Relaxed point defects in SnB4O7 (Pmn21)

Each is one defect in a periodic cell, named by the atoms that it adds and removes. Nearby atoms may have rearranged, and its site needn't be the most stable one. Unless it was free, the lattice is the bulk crystal's, which may come from another functional.

O in place of one Sn atom (B40O71Sn9, charge -1, atomic moments summing to 0.9 μB), loosely relaxed in r2SCAN:
120
Lattice="0 -4.4513 8.4727 0 8.9025 4.2363 -10.8726 -4.4513 0" pbc="T T T"
O -6.865 -3.336 1.177
O -2.382 -0.585 1.188
O -9.139 -2.729 1.5
O -1.743 1.723 1.497
B -8.139 -3.631 1.762
B -2.743 0.821 1.762
B -9.524 -1.457 1.863
B -1.467 -1.521 1.93
B -1.357 2.995 1.862
O -0.008 0.231 1.969
Sn -5.44 -0.701 2.068
O -7.825 -3.884 3.293
O -1.564 -1.276 3.335
O -9.399 -1.169 3.294
O -7.812 0.583 3.273
O -3.059 0.569 3.292
O -1.48 3.279 3.294
O -3.057 5.037 3.277
O -5.451 -3.432 3.567
O -5.434 1.043 3.55
O -7.015 -1.606 3.664
O -3.928 -1.594 3.693
O -6.993 2.862 3.71
O -3.867 2.851 3.656
B -8.129 -5.242 3.919
B -8.166 -0.783 3.886
B -2.757 -0.791 3.917
B -8.216 3.675 3.911
B -2.708 3.673 3.885
B -6.785 -2.991 4.021
B -4.127 -2.996 4.028
B -6.767 1.465 4.024
B -4.099 1.461 4.018
B -4.104 5.915 4.016
Sn 0.001 5.059 4.078
Sn -0.001 0.584 4.216
O -8.477 -5.029 5.404
O -6.943 -3.219 5.423
O -3.94 -3.237 5.426
O -8.49 -0.592 5.391
O -2.408 -0.579 5.403
O -6.915 1.178 5.421
O -3.942 1.227 5.418
O -8.501 3.865 5.422
O -2.393 3.859 5.389
O -3.969 5.63 5.417
O -0.006 -1.04 5.67
O -0.006 3.413 5.67
O -9.334 -2.872 5.776
O -1.561 -2.852 5.824
O -9.282 1.578 5.791
O -1.551 1.578 5.778
O -1.603 6.029 5.793
O -0.006 7.794 5.811
B -8.14 -3.666 6.013
B -2.733 -3.669 6.033
B -8.126 0.759 6.01
B -2.743 0.785 6.014
B -2.757 5.209 6.013
B -9.55 -1.474 6.13
B -1.333 2.977 6.131
B -9.533 -5.927 6.169
B -1.351 -1.476 6.168
B -9.416 2.931 6.166
Sn -5.461 3.738 6.304
Sn -5.41 -5.24 6.384
Sn -5.432 -0.766 6.378
O -9.383 -5.626 7.539
O -7.812 -3.866 7.507
O -3.071 -3.884 7.518
O -9.372 -1.223 7.527
O -1.5 -1.174 7.538
O -7.819 0.574 7.515
O -3.076 0.582 7.506
O -1.513 3.23 7.527
O -3.071 5.022 7.512
O -9.323 3.176 7.571
O -5.449 -3.409 7.769
O -5.44 1.016 7.81
O -6.994 -1.585 7.912
O -6.961 2.857 7.935
O -3.89 2.86 7.918
O -7.005 -6.057 7.955
O -3.876 -1.606 7.958
B -8.175 -5.224 8.143
B -2.66 -5.222 8.148
B -8.176 -0.779 8.135
B -2.707 -0.772 8.145
B -2.715 3.663 8.134
B -6.772 -2.98 8.245
B -4.116 -3.012 8.259
B -6.763 1.458 8.267
B -4.113 1.475 8.257
Sn -0.005 0.696 8.472
Sn -0.009 5.164 8.54
O -8.498 -4.952 9.615
O -8.501 -0.563 9.631
O -2.381 -0.499 9.615
O -2.38 3.888 9.632
O -4.016 -3.332 9.653
O -6.931 -3.207 9.652
O -6.946 1.216 9.665
O -3.943 1.251 9.661
O -0.004 -1.017 9.909
O -0.003 3.44 9.922
O -9.327 -2.831 10.038
O -1.547 1.62 10.042
O -9.326 1.598 10.064
B -8.151 -3.631 10.239
B -2.728 0.822 10.239
B -8.154 0.784 10.272
B -9.556 -1.446 10.409
B -1.323 3.007 10.409
Sn -5.475 -0.757 10.595
O -9.38 -1.225 11.785
O -7.813 0.566 11.754
O -1.498 3.232 11.785
O -5.431 1.046 11.998
O -3.882 2.863 12.184
B -6.767 1.438 12.494

B in place of one O atom (B41O69Sn10, charge +1), relaxed in r2SCAN:
120
Lattice="0 -4.4513 8.4727 0 8.9025 4.2363 -10.8726 -4.4513 0" pbc="T T T"
O -6.951 -3.109 1.124
O -2.395 -0.568 1.174
O -9.295 -2.776 1.612
O -1.542 1.607 1.578
B -8.12 -3.605 1.76
B -2.729 0.803 1.791
B -1.327 -1.439 1.914
B -1.326 2.997 1.935
B -9.553 -1.414 2.034
B -8.356 0.865 2.133
Sn -5.297 -0.967 2.163
O -7.757 -3.871 3.229
O -1.479 -1.176 3.31
O -3.059 0.589 3.294
O -1.501 3.226 3.33
O -3.032 5.023 3.296
O -9.402 -1.224 3.431
O -5.413 -3.351 3.515
O -7.906 0.639 3.468
O -5.465 1.038 3.579
O -7.01 -1.556 3.657
O -3.846 -1.587 3.699
O -7.017 2.854 3.706
O -3.888 2.856 3.718
B -8.155 -5.229 3.865
B -2.675 -0.751 3.913
B -8.178 3.698 3.914
B -2.703 3.661 3.922
B -6.757 -2.964 3.984
B -4.085 -2.988 4.04
B -8.191 -0.791 4.009
B -4.127 1.457 4.029
B -4.087 5.89 4.023
B -6.756 1.489 4.106
Sn -10.862 -3.664 4.214
Sn -0.037 5.245 4.31
O -8.49 -5.008 5.324
O -6.926 -3.209 5.358
O -3.942 -3.21 5.433
O -2.378 -0.567 5.408
O -3.957 1.187 5.44
O -8.483 3.938 5.39
O -2.379 3.887 5.422
O -3.926 5.685 5.435
O -8.463 -0.591 5.478
O -6.899 1.227 5.506
O -0.007 -1.041 5.636
O -10.871 -1.019 5.731
O -10.871 3.421 5.664
O -9.324 -2.853 5.776
O -1.561 -2.853 5.821
O -9.282 1.614 5.823
O -1.562 1.606 5.818
O -1.555 6.06 5.838
B -8.131 -3.659 5.93
B -2.745 -3.656 6.035
B -2.725 0.789 6.029
B -2.729 5.24 6.039
B -9.544 -5.917 6.065
B -1.323 -1.457 6.134
B -8.126 0.781 6.078
B -9.534 3.015 6.135
B -9.545 -1.478 6.181
B -1.331 2.996 6.173
Sn -5.375 -5.27 6.289
Sn -5.403 -0.687 6.324
Sn -5.441 3.647 6.385
O -9.36 -5.69 7.449
O -7.769 -3.908 7.357
O -3.078 -3.88 7.529
O -1.477 -1.188 7.545
O -3.051 0.57 7.529
O -9.372 3.283 7.515
O -3.054 5.026 7.537
O -6.924 -6.135 7.641
O -9.378 -1.275 7.585
O -7.802 0.515 7.551
O -1.508 3.231 7.572
O -5.424 1.018 7.803
B -8.087 -5.326 7.95
O -5.461 -3.477 7.867
O -3.878 -1.604 7.917
O -6.996 2.821 7.907
O -3.888 2.846 7.923
B -2.721 -5.235 8.144
B -6.805 -3.072 8.122
O -7.015 -1.688 8.088
B -2.705 -0.794 8.144
B -8.19 -0.847 8.198
B -2.712 3.667 8.155
B -4.116 -2.993 8.285
B -6.767 1.423 8.268
B -4.098 1.448 8.271
Sn -0.037 0.688 8.433
Sn -10.864 -8.122 8.472
Sn -0.016 5.223 8.467
B -8.124 -4.867 9.517
O -7.266 -3.702 9.62
O -2.365 -0.572 9.644
O -3.932 -3.214 9.678
O -8.522 -0.59 9.671
O -6.912 1.16 9.656
O -3.937 1.199 9.672
O -2.415 3.881 9.652
O -0.038 3.484 9.942
O -10.847 -5.435 9.973
O -9.296 1.596 9.967
O -1.557 1.611 10.034
O -9.423 -2.814 10.189
B -8.138 0.773 10.242
B -2.714 0.789 10.263
B -9.612 -1.39 10.434
B -1.356 3.005 10.387
Sn -5.403 -0.761 10.602
O -7.809 0.564 11.733
O -9.417 -1.139 11.821
O -1.516 3.241 11.79
O -5.403 0.956 12.039
O -3.896 2.84 12.154
B -6.742 1.441 12.414

B in place of one O atom (B41O69Sn10, charge +3), relaxed in r2SCAN:
120
Lattice="0 -4.4513 8.4727 0 8.9025 4.2363 -10.8726 -4.4513 0" pbc="T T T"
O -6.965 -3.241 1.227
O -2.351 -0.579 1.176
O -1.59 1.609 1.612
O -9.361 -2.815 1.794
B -2.735 0.754 1.804
B -1.354 3.001 1.826
B -8.156 -3.642 1.856
B -1.345 -1.459 1.931
B -9.701 -1.426 2.034
Sn -5.394 -0.625 1.998
O -7.789 -3.924 3.332
O -1.459 -1.191 3.331
O -3.06 0.534 3.289
O -7.851 0.557 3.335
O -1.293 3.313 3.317
O -2.998 5.024 3.295
O -5.432 -3.43 3.583
O -5.424 1.114 3.561
O -3.72 2.824 3.643
O -7.11 -1.668 3.653
O -3.848 -1.636 3.691
O -7.017 2.892 3.731
B -8.137 -5.266 3.944
B -10.8 -1.072 3.859
B -2.719 -0.812 3.921
B -8.19 3.702 3.937
B -2.67 3.711 3.941
B -4.1 -3.005 4.038
B -4.065 1.462 4.032
B -6.759 -3.053 4.061
B -7.879 -0.662 4.069
B -6.699 1.557 4.089
B -4.108 5.916 4.058
Sn -10.859 -3.959 4.16
Sn -10.821 1.605 4.15
O -10.816 -1.16 5.328
O -8.47 -5.068 5.444
O -3.928 -3.285 5.435
O -8.44 -0.571 5.371
O -2.38 -0.603 5.417
O -3.942 1.187 5.428
O -8.54 3.927 5.428
O -2.35 3.874 5.385
O -3.94 5.626 5.441
O -6.893 -3.291 5.465
O -6.886 1.225 5.457
O -10.865 3.313 5.649
O -10.864 -5.509 5.703
O -9.247 -2.88 5.756
O -1.543 -2.877 5.795
O -9.253 1.639 5.823
O -1.579 1.579 5.778
O -1.571 6.064 5.814
B -8.115 -3.706 6.048
B -2.715 -3.695 6.017
B -9.446 -1.517 6.049
B -2.737 0.762 6.021
B -2.726 5.243 6.039
B -1.35 -1.486 6.144
B -8.095 0.839 6.061
B -1.401 2.945 6.072
B -9.514 -5.94 6.159
B -9.513 3.021 6.178
Sn -5.415 -5.206 6.34
Sn -5.393 -0.785 6.397
Sn -5.423 3.727 6.355
O -9.416 -1.201 7.439
O -3.026 -3.907 7.521
O -7.806 0.546 7.516
O -3.04 0.531 7.527
O -1.417 3.249 7.459
O -3.032 4.997 7.513
O -9.384 -5.74 7.584
O -7.865 -3.913 7.564
O -1.504 -1.279 7.558
O -9.396 3.27 7.583
O -5.451 -3.456 7.821
O -5.416 1.005 7.827
O -7.034 -1.646 7.939
O -3.888 -1.633 7.949
O -7.002 2.808 7.941
O -3.815 2.815 7.897
O -7.004 -6.044 8.004
B -8.191 -0.811 8.1
B -2.713 -0.817 8.14
B -2.661 3.646 8.097
B -8.191 -5.277 8.188
B -2.68 -5.248 8.152
B -6.797 -3.033 8.286
B -4.115 -3.03 8.265
B -6.744 1.429 8.284
B -4.081 1.443 8.269
Sn -10.854 -3.483 8.407
Sn -10.839 -7.666 8.452
Sn -10.871 0.794 8.458
O -8.518 -0.592 9.615
O -2.344 3.85 9.61
O -6.954 -3.323 9.689
O -3.953 -3.304 9.667
O -2.398 -0.6 9.667
O -6.924 1.158 9.681
O -3.922 1.199 9.679
O -8.582 -5.06 9.781
O -0.049 -1.12 9.773
O -10.864 -1.059 9.87
O -9.324 -2.859 10.042
O -9.316 1.579 10.034
O -1.53 1.577 10.005
B -8.178 -3.721 10.291
B -9.524 -1.451 10.336
B -8.149 0.765 10.263
B -2.715 0.777 10.264
B -1.331 2.987 10.328
Sn -5.436 -0.675 10.568
O -9.396 -1.24 11.779
O -7.857 0.579 11.773
O -1.468 3.185 11.765
O -5.44 1.037 12.067
O -3.857 2.845 12.193
B -6.776 1.466 12.547

B in place of one O atom (B41O69Sn10, charge +5), loosely relaxed in r2SCAN:
120
Lattice="0 -4.4513 8.4727 0 8.9025 4.2363 -10.8726 -4.4513 0" pbc="T T T"
O -6.947 -3.186 1.168
O -2.364 -0.553 1.184
B -9.585 -1.542 1.524
O -1.49 1.576 1.587
B -8.084 -3.637 1.824
B -2.704 0.805 1.816
O -9.317 -2.824 1.864
B -1.323 -1.406 1.894
B -1.285 2.934 1.913
Sn -5.408 -0.616 2
O -8.306 0.371 3.213
O -9.394 -5.531 3.297
O -7.704 -3.918 3.29
O -1.372 -1.05 3.313
O -3.018 0.629 3.315
O -2.964 5.018 3.328
O -1.473 3.054 3.483
O -5.387 -3.326 3.581
O -7.102 -1.618 3.646
O -5.425 1.128 3.591
O -3.762 -1.564 3.677
O -7.01 2.872 3.729
O -3.862 2.892 3.782
B -8.054 -5.245 3.918
B -2.674 -0.717 3.925
B -8.167 3.7 3.901
B -7.964 -0.663 4.028
B -2.754 3.714 4
Sn -10.716 -4.164 4.06
B -6.715 -2.984 4.053
B -4.055 -2.92 4.062
Sn -10.784 1.292 4.138
B -4.081 1.488 4.06
B -4.091 5.939 4.06
B -6.523 1.709 4.236
B -0.788 2.269 4.514
O -8.415 -5.065 5.381
O -6.869 -3.238 5.443
O -8.542 -0.581 5.353
O -2.309 -0.53 5.413
O -6.93 1.152 5.411
O -3.979 1.155 5.45
O -8.51 3.943 5.387
O -3.91 -3.167 5.468
O -0.057 3.192 5.464
O -2.395 3.973 5.48
O -3.936 5.718 5.461
O -10.822 -5.487 5.644
O -10.851 3.411 5.61
O -9.25 -2.915 5.695
O -1.665 1.757 5.661
O -1.513 -2.844 5.825
O -9.279 1.664 5.828
O -1.547 6.119 5.875
B -8.076 -3.687 6.011
B -2.721 -3.628 6.049
B -8.141 0.804 6.045
B -2.791 0.751 6.028
B -9.47 -5.955 6.119
B -9.49 -1.57 6.061
B -9.504 3.061 6.091
B -2.731 5.331 6.082
B -1.309 -1.452 6.165
B -1.456 3.11 6.222
Sn -5.392 -5.202 6.335
Sn -5.402 -0.879 6.412
Sn -5.352 3.827 6.384
O -9.349 -5.731 7.498
O -7.818 -3.904 7.503
O -9.418 -1.267 7.45
O -7.818 0.511 7.484
O -2.968 0.589 7.52
O -3.023 -3.853 7.554
O -1.439 -1.232 7.562
O -1.476 3.26 7.58
O -3.041 5.051 7.565
O -5.393 0.987 7.814
O -6.953 -6.051 7.874
O -5.424 -3.423 7.873
O -7.011 2.772 7.864
O -7.023 -1.655 7.97
O -3.838 -1.578 7.973
O -3.857 2.853 7.956
B -8.141 -5.269 8.052
B -8.191 -0.838 8.097
B -2.707 -5.211 8.159
Sn -0.105 -3.734 8.238
B -2.639 -0.798 8.155
B -6.728 1.406 8.241
B -2.724 3.698 8.191
B -6.784 -3.036 8.316
B -4.09 -2.975 8.307
B -4.08 1.452 8.276
Sn -0.015 0.995 8.407
Sn -10.861 0.779 8.467
O -8.556 -5.115 9.543
O -8.524 -0.601 9.596
O -6.91 1.146 9.639
O -7.002 -3.369 9.719
O -3.915 -3.229 9.706
O -2.297 -0.606 9.72
O -3.892 1.144 9.677
O -2.389 3.9 9.667
O -9.374 -2.862 9.948
O -0.006 3.45 9.894
O -9.295 1.574 9.979
O -10.83 -5.45 10.083
O -1.53 1.625 10.052
B -8.266 -3.769 10.248
B -8.131 0.751 10.226
B -9.529 -1.46 10.315
B -2.673 0.765 10.293
B -1.344 3.026 10.355
Sn -5.39 -0.624 10.484
O -7.825 0.565 11.727
O -9.38 -1.253 11.758
O -1.447 3.289 11.793
O -5.399 1.035 12.045
O -3.837 2.859 12.157
B -6.741 1.47 12.475

B in place of one O atom (B41O69Sn10, charge -1), loosely relaxed in r2SCAN:
120
Lattice="0 -4.4513 8.4727 0 8.9025 4.2363 -10.8726 -4.4513 0" pbc="T T T"
O -7.091 -3.068 1.142
O -2.386 -0.582 1.167
O -1.57 1.592 1.572
B -8.198 -3.67 1.787
O -9.484 -3.014 1.789
B -2.735 0.769 1.789
B -1.325 -1.475 1.908
B -1.351 2.989 1.924
B -9.544 -1.524 2.003
Sn -5.496 -0.663 2.092
O -7.758 -3.896 3.257
O -1.496 -1.211 3.304
O -3.049 0.581 3.29
O -1.519 3.226 3.326
O -3.069 5.017 3.294
O -7.811 0.635 3.395
O -9.431 -1.237 3.463
O -5.419 -3.393 3.551
O -5.432 1.023 3.603
O -7.015 -1.578 3.667
O -3.876 -1.579 3.667
O -3.891 2.848 3.711
O -6.954 2.868 3.726
B -8.141 -5.228 3.894
B -2.702 -0.783 3.896
B -8.156 3.659 3.896
B -2.72 3.668 3.92
B -6.756 -2.973 4
B -4.092 -2.963 4.019
B -8.185 -0.77 3.958
B -4.093 1.455 4.047
B -4.123 5.897 4.046
B -6.767 1.469 4.092
Sn -10.845 -3.677 4.231
Sn -10.833 0.691 4.192
O -8.48 -4.998 5.361
O -6.916 -3.209 5.395
O -3.914 -3.198 5.421
O -2.378 -0.577 5.404
O -3.924 1.214 5.443
O -8.473 3.873 5.386
O -2.385 3.874 5.415
O -3.93 5.668 5.44
O -8.454 -0.569 5.46
O -6.905 1.245 5.497
O -0.004 -1.046 5.636
O -10.867 -1.023 5.715
O -10.868 3.408 5.68
O -1.541 -2.863 5.819
O -9.302 -2.842 5.821
O -9.303 1.593 5.812
O -1.549 1.599 5.829
O -1.549 6.041 5.813
B -2.725 -3.662 6.019
B -8.107 -3.637 6.018
B -2.716 0.783 6.032
B -2.722 5.242 6.026
B -9.536 -5.9 6.087
B -1.32 -1.464 6.135
B -8.125 0.797 6.061
B -9.535 2.983 6.138
B -9.531 -1.457 6.173
B -1.327 2.99 6.164
Sn -5.423 -5.226 6.34
Sn -5.427 -0.784 6.361
Sn -5.43 3.691 6.396
O -9.378 -5.632 7.457
O -7.763 -3.853 7.477
O -3.059 -3.885 7.521
O -1.483 -1.207 7.542
O -7.824 0.589 7.549
O -3.047 0.568 7.53
O -9.35 3.251 7.529
O -3.049 5.031 7.525
O -9.372 -1.208 7.569
O -1.498 3.245 7.559
O -6.957 -6.1 7.685
O -5.424 -3.414 7.798
O -5.423 1.021 7.803
O -6.978 -1.573 7.89
O -3.865 -1.606 7.927
O -6.966 2.845 7.941
O -3.879 2.853 7.906
B -8.111 -5.268 8.074
B -2.713 -5.248 8.138
B -8.159 -0.781 8.15
B -2.693 -0.786 8.144
B -2.703 3.675 8.146
B -6.75 -2.965 8.273
B -4.099 -3 8.259
B -6.753 1.447 8.276
B -4.096 1.453 8.268
Sn -10.789 -3.787 8.495
Sn -10.863 0.725 8.488
Sn -10.845 -8.107 8.552
O -8.478 -0.585 9.639
O -2.392 -0.581 9.647
O -2.387 3.877 9.638
B -8.384 -5.141 9.675
O -3.944 -3.252 9.668
O -6.852 -3.06 9.713
O -6.91 1.184 9.666
O -3.927 1.234 9.666
O -10.864 -1.048 9.931
O -9.28 -2.882 10.043
O -0.022 -1.052 9.963
O -9.291 1.602 9.993
O -1.554 1.586 10.058
B -8.133 0.776 10.245
B -8.037 -3.671 10.326
B -2.731 0.789 10.265
B -9.528 -1.493 10.383
B -1.324 2.972 10.393
Sn -5.463 -0.823 10.609
O -7.826 0.555 11.735
O -9.348 -1.25 11.779
O -1.51 3.231 11.784
O -5.449 0.976 12.094
O -3.9 2.843 12.165
B -6.79 1.472 12.446

B in place of one O atom (B41O69Sn10, charge -3), loosely relaxed in r2SCAN:
120
Lattice="0 -4.4513 8.4727 0 8.9025 4.2363 -10.8726 -4.4513 0" pbc="T T T"
O -6.987 -3.191 1.13
O -2.421 -0.583 1.172
O -1.599 1.556 1.627
Sn -6.133 -0.931 1.726
B -8.163 -3.685 1.787
O -9.413 -2.998 1.76
B -2.801 0.755 1.814
B -1.34 -1.452 1.907
B -1.362 2.951 1.945
B -9.48 -1.508 1.996
O -7.748 -3.89 3.259
O -1.491 -1.17 3.303
O -3.09 0.573 3.305
O -1.505 3.224 3.349
O -3.037 5.009 3.303
O -7.832 0.64 3.43
O -5.411 -3.402 3.544
O -9.422 -1.225 3.466
O -5.464 1.151 3.596
O -7.013 -1.589 3.738
O -3.843 -1.608 3.725
O -3.865 2.848 3.743
O -7.041 2.878 3.707
B -8.133 -5.226 3.882
B -2.728 -0.793 3.894
B -8.188 3.721 3.906
B -2.706 3.674 3.934
B -6.734 -2.982 4.019
B -4.083 -2.953 4.03
B -8.179 -0.753 3.971
B -4.104 5.868 4.026
Sn -10.833 0.634 4.142
B -4.128 1.44 4.056
B -6.783 1.481 4.102
Sn -10.869 -3.709 4.237
O -8.476 -5.003 5.344
O -6.88 -3.253 5.395
O -3.944 -3.237 5.436
O -2.352 -0.565 5.418
O -8.461 3.874 5.403
O -2.36 3.882 5.428
O -3.927 5.631 5.431
O -8.462 -0.552 5.477
O -3.935 1.182 5.456
O -6.913 1.262 5.513
O -10.863 -5.514 5.655
O -10.857 -1.039 5.723
O -0.004 7.885 5.685
O -1.565 -2.866 5.799
O -9.264 -2.832 5.811
O -9.313 1.61 5.805
O -1.552 1.608 5.825
O -1.556 6.061 5.822
B -2.745 -3.67 6.027
B -8.084 -3.649 6.006
B -2.705 0.776 6.044
B -2.714 5.248 6.032
B -9.509 -5.942 6.057
B -8.137 0.816 6.067
B -9.55 2.996 6.134
B -9.52 -1.459 6.182
B -1.325 -1.472 6.15
B -1.315 2.985 6.181
Sn -5.379 -5.264 6.323
Sn -5.392 -0.73 6.295
Sn -5.397 3.737 6.357
O -9.289 -5.765 7.421
O -7.738 -3.868 7.438
O -3.075 -3.882 7.53
O -1.488 -1.254 7.548
O -3.022 0.569 7.533
O -9.351 3.263 7.524
O -3.043 5.023 7.532
O -9.376 -1.199 7.582
O -7.835 0.613 7.553
O -1.486 3.25 7.571
O -6.887 -6.12 7.695
O -5.439 -3.397 7.819
O -6.993 -1.548 7.826
O -5.411 1.022 7.798
O -3.869 -1.585 7.907
O -3.865 2.846 7.893
O -6.96 2.855 7.919
B -8.086 -5.289 8.092
B -8.159 -0.759 8.143
B -2.701 3.667 8.147
B -2.718 -5.246 8.155
B -6.774 -2.929 8.239
B -2.668 -0.784 8.153
B -4.109 -2.975 8.27
B -4.075 1.447 8.271
B -6.736 1.461 8.268
Sn -0.027 5.166 8.456
Sn -10.367 -3.981 8.622
Sn -0.004 -3.603 8.568
O -8.462 -0.562 9.642
O -2.408 3.868 9.648
B -8.375 -5.057 9.669
O -3.948 -3.18 9.67
O -6.962 -2.938 9.677
O -2.383 -0.593 9.656
O -6.894 1.215 9.651
O -3.896 1.239 9.659
O -9.281 1.583 9.921
O -0.024 3.506 9.944
O -0.038 -1.154 9.996
O -1.535 1.602 10.097
O -9.355 -2.73 10.239
B -8.104 0.787 10.215
B -8.146 -3.583 10.298
B -2.698 0.796 10.258
B -9.581 -1.363 10.438
B -1.338 2.98 10.404
Sn -5.456 -1.123 10.605
O -7.807 0.591 11.723
O -9.433 -1.046 11.82
O -1.504 3.266 11.799
O -5.408 0.947 12.059
O -3.879 2.818 12.143
B -6.728 1.42 12.396

B in place of one O atom (B41O69Sn10, charge +4, atomic moments summing to 0.6 μB), loosely relaxed in r2SCAN:
120
Lattice="0 -4.4513 8.4727 0 8.9025 4.2363 -10.8726 -4.4513 0" pbc="T T T"
O -6.946 -3.223 1.187
O -2.343 -0.565 1.187
B -9.568 -1.506 1.509
O -1.531 1.614 1.629
O -9.327 -2.818 1.725
B -8.111 -3.657 1.814
B -2.719 0.779 1.834
B -1.357 -1.465 1.94
B -1.29 3.001 1.87
Sn -5.377 -0.656 2.016
O -7.782 -3.923 3.289
O -1.454 -1.197 3.334
O -7.929 0.52 3.294
O -3.038 0.55 3.308
O -3.002 5.018 3.325
O -1.338 3.3 3.396
O -5.427 -3.41 3.579
O -7.135 -1.665 3.628
O -5.43 1.088 3.573
O -3.847 -1.618 3.687
O -3.765 2.822 3.667
O -7.024 2.869 3.713
B -8.135 -5.264 3.923
B -2.708 -0.807 3.932
B -8.178 3.687 3.926
B -6.76 -3.044 4.036
B -4.098 -2.989 4.047
B -4.074 1.455 4.05
B -2.724 3.701 3.979
B -7.894 -0.663 4.06
B -6.672 1.569 4.107
B -0.12 3.61 4.099
B -4.103 5.906 4.062
Sn -10.856 -3.923 4.183
Sn -10.793 1.584 4.174
O -8.477 -5.054 5.408
O -6.904 -3.27 5.432
O -3.918 -3.25 5.45
O -8.479 -0.574 5.366
O -2.381 -0.615 5.432
O -6.904 1.201 5.446
O -3.948 1.175 5.445
O -8.521 3.916 5.408
O -2.406 3.862 5.436
O -0.035 3.334 5.488
O -3.946 5.649 5.456
O -10.866 3.326 5.624
O -10.866 -5.508 5.69
O -9.273 -2.868 5.756
O -1.521 -2.887 5.834
O -9.271 1.639 5.796
O -1.59 1.57 5.805
O -1.57 6.06 5.814
B -8.116 -3.692 6.016
B -2.719 -3.685 6.031
B -2.744 0.749 6.04
B -9.521 -5.939 6.143
B -9.453 -1.516 6.089
B -8.11 0.825 6.055
B -1.442 2.932 6.142
B -2.742 5.243 6.058
B -1.337 -1.477 6.161
B -9.5 3.029 6.166
Sn -5.408 -5.207 6.326
Sn -5.379 -0.808 6.406
Sn -5.401 3.701 6.382
O -9.356 -5.72 7.546
O -7.823 -3.903 7.513
O -3.01 -3.896 7.547
O -9.406 -1.22 7.47
O -7.825 0.549 7.511
O -3.029 0.535 7.549
O -1.465 3.216 7.525
O -3.038 5.004 7.537
O -1.478 -1.271 7.577
O -9.391 3.265 7.559
O -5.427 -3.439 7.833
O -5.418 0.993 7.835
O -6.964 -6.059 7.905
O -7.018 -1.633 7.938
O -6.997 2.807 7.93
O -3.851 2.82 7.941
O -3.865 -1.62 7.977
B -8.129 -5.259 8.071
B -8.181 -0.812 8.11
B -2.693 3.647 8.141
B -2.7 -5.247 8.169
B -2.684 -0.814 8.163
Sn -0.156 -3.533 8.338
B -6.773 -3.018 8.28
B -4.104 -3.011 8.295
B -6.747 1.428 8.278
B -4.087 1.429 8.288
Sn -0.024 1.016 8.366
Sn -10.871 0.835 8.452
O -8.504 -5.078 9.629
O -8.518 -0.606 9.621
O -2.364 3.854 9.646
O -6.96 -3.31 9.679
O -3.929 -3.28 9.694
O -2.337 -0.599 9.7
O -6.933 1.155 9.673
O -3.912 1.166 9.694
O -10.841 -5.46 9.908
O -10.87 -1.052 9.873
O -9.342 -2.881 10.026
O -9.326 1.571 10.024
O -1.527 1.588 10.052
B -8.176 -3.713 10.261
B -9.53 -1.469 10.317
B -8.153 0.757 10.257
B -2.702 0.766 10.293
B -1.332 2.996 10.335
Sn -5.428 -0.671 10.532
O -9.416 -1.262 11.78
O -7.858 0.56 11.757
O -1.438 3.224 11.792
O -5.422 1.02 12.048
O -3.845 2.84 12.187
B -6.753 1.457 12.503
